Relaxed point defects in HoNiIr (Imma)

Each is one defect in a periodic cell, named by the atoms that it adds and removes. Nearby atoms may have rearranged, and its site needn't be the most stable one. Unless it was free, the lattice is the bulk crystal's, which may come from another functional.

One Ni vacancy (Ho16Ir16Ni15), relaxed in r2SCAN:
47
Lattice="0 -9.9711 0 -5.3549 4.9856 7.2512 -5.3549 -4.9856 -7.2512" pbc="T T T"
Ni -5.355 -12.436 -7.195
Ir -6.666 -13.671 -5.418
Ir -4.044 -13.671 -5.418
Ho -5.355 -6.194 -4.566
Ho -5.355 -11.163 -4.522
Ni -8.03 -9.959 -3.62
Ni -2.68 -9.959 -3.62
Ni -2.677 -7.478 -3.626
Ni -2.677 -2.493 -3.626
Ho -5.355 -8.69 -2.693
Ho -5.355 -3.72 -2.671
Ir -6.698 -11.202 -1.804
Ir -4.012 -11.202 -1.804
Ir -9.372 -6.26 -1.802
Ir -1.338 -6.26 -1.802
Ir -6.695 -6.227 -1.817
Ir -4.015 -6.227 -1.817
Ho -8.019 -8.721 -0.923
Ho -2.69 -8.721 -0.923
Ho -8.039 -3.743 -0.936
Ho -2.671 -3.743 -0.936
Ni -5.355 -7.482 -0.006
Ni -5.355 -4.986 0
Ni 0 -4.986 0
Ni -5.355 -2.489 0.006
Ni -5.355 0 0
Ho -8.039 -6.228 0.936
Ho -2.671 -6.228 0.936
Ho -8.019 -1.25 0.923
Ho -2.69 -1.25 0.923
Ir -9.372 -3.711 1.802
Ir -6.695 -3.745 1.817
Ir -4.015 -3.745 1.817
Ir -1.338 -3.711 1.802
Ir -6.698 1.231 1.804
Ir -4.012 1.231 1.804
Ho -5.355 -6.251 2.671
Ho -5.355 -1.281 2.693
Ni -2.677 -2.493 3.626
Ni -8.03 -0.012 3.62
Ni -2.68 -0.012 3.62
Ni -2.677 2.493 3.626
Ho -5.355 1.192 4.522
Ho -5.355 -3.777 4.566
Ir -6.666 3.7 5.418
Ir -4.044 3.7 5.418
Ni -5.355 2.465 7.195
